Relaxed structures: Mg3F2Br4

Films of Mg3F2Br4 with (100) faces were cut to different thicknesses. Each has the bulk's composition, and bare surfaces. Indices refer to the conventional cell of the ordered crystal (I4/mmm). The in-plane lattice was held at the bulk's, and all atoms relaxed.

Mg3F2Br4 (I4/mmm), relaxed in PBE (VASP):
{"group": "I4/mmm", "cell": {"a": 7.846, "c": 7.641}, "sites": [["Br", "8h", 0.2315, 0.2315, 0.5], ["F", "4d", 0, 0.5, 0.25], ["Mg", "2b", 0, 0, 0.5], ["Mg", "4c", 0, 0.5, 0]]}

The (100) surface of Mg3F2Br4 (I4/mmm), 3.9 Å film, relaxed in PBE (VASP):
9
Lattice="7.8458 0 0 0 7.6414 0 0 0 16.6327" pbc="T T F"
Br 2.048 0 6.534
Br 5.798 0 6.534
Mg 0 0 8.316
Mg 3.923 0 8.316
F 0 2.04 8.316
Mg 0 3.821 8.316
F 0 5.602 8.316
Br 2.048 0 10.099
Br 5.798 0 10.099

The (100) surface of Mg3F2Br4 (I4/mmm), 7.8 Å film, relaxed in PBE (VASP):
18
Lattice="7.8458 0 0 0 7.6414 0 0 0 20.5555" pbc="T T F"
Br 2.073 0 6.301
Br 5.773 0 6.301
Mg 0 0 7.863
Mg 3.923 0 8.013
F 0 2.018 8.148
F 0 5.623 8.148
Mg 0 3.821 8.765
Br 2.115 0 9.939
Br 5.731 0 9.939
Br 1.808 3.821 10.617
Br 6.038 3.821 10.617
Mg 3.923 0 11.791
F 3.923 1.802 12.408
F 3.923 5.839 12.408
Mg 0 3.821 12.543
Mg 3.923 3.821 12.693
Br 1.85 3.821 14.254
Br 5.996 3.821 14.254

The (100) surface of Mg3F2Br4 (I4/mmm), 11.8 Å film, relaxed in PBE (VASP):
27
Lattice="7.8458 0 0 0 7.6414 0 0 0 24.4783" pbc="T T F"
Br 2.11 0 6.437
Br 5.736 0 6.437
Mg 0 0 7.95
F 0 2.013 8.099
F 0 5.628 8.099
Mg 3.923 0 8.213
Mg 0 3.821 8.571
Br 2.107 0 10.095
Br 5.739 0 10.095
Br 1.825 3.821 10.431
Br 6.021 3.821 10.431
Mg 3.923 0 12.239
F 3.923 1.933 12.239
Mg 0 3.821 12.239
Mg 3.923 3.821 12.239
F 3.923 5.708 12.239
Br 1.825 3.821 14.047
Br 6.021 3.821 14.047
Br 2.107 0 14.383
Br 5.739 0 14.383
Mg 0 3.821 15.907
Mg 3.923 0 16.265
F 0 2.013 16.379
F 0 5.628 16.379
Mg 0 0 16.529
Br 2.11 0 18.041
Br 5.736 0 18.041

The (100) surface of Mg3F2Br4 (I4/mmm), 15.7 Å film, relaxed in PBE (VASP):
36
Lattice="7.8458 0 0 0 7.6414 0 0 0 28.4011" pbc="T T F"
Br 2.086 0 6.313
Br 5.76 0 6.313
Mg 0 0 7.859
Mg 3.923 0 8.05
F 0 2.019 8.088
F 0 5.623 8.088
Mg 0 3.821 8.645
Br 2.118 0 9.958
Br 5.728 0 9.958
Br 1.802 3.821 10.515
Br 6.044 3.821 10.515
Mg 3.923 0 11.937
F 3.923 1.908 12.211
F 3.923 5.734 12.211
Mg 0 3.821 12.379
Mg 3.923 3.821 12.416
Br 1.844 3.821 14.146
Br 6.002 3.821 14.146
Br 2.079 0 14.255
Br 5.767 0 14.255
Mg 0 0 15.985
Mg 3.923 0 16.022
F 0 1.913 16.19
F 0 5.729 16.19
Mg 0 3.821 16.464
Br 2.121 0 17.886
Br 5.725 0 17.886
Br 1.805 3.821 18.443
Br 6.041 3.821 18.443
Mg 3.923 0 19.756
F 3.923 1.802 20.313
F 3.923 5.839 20.313
Mg 0 3.821 20.351
Mg 3.923 3.821 20.542
Br 1.837 3.821 22.088
Br 6.009 3.821 22.088
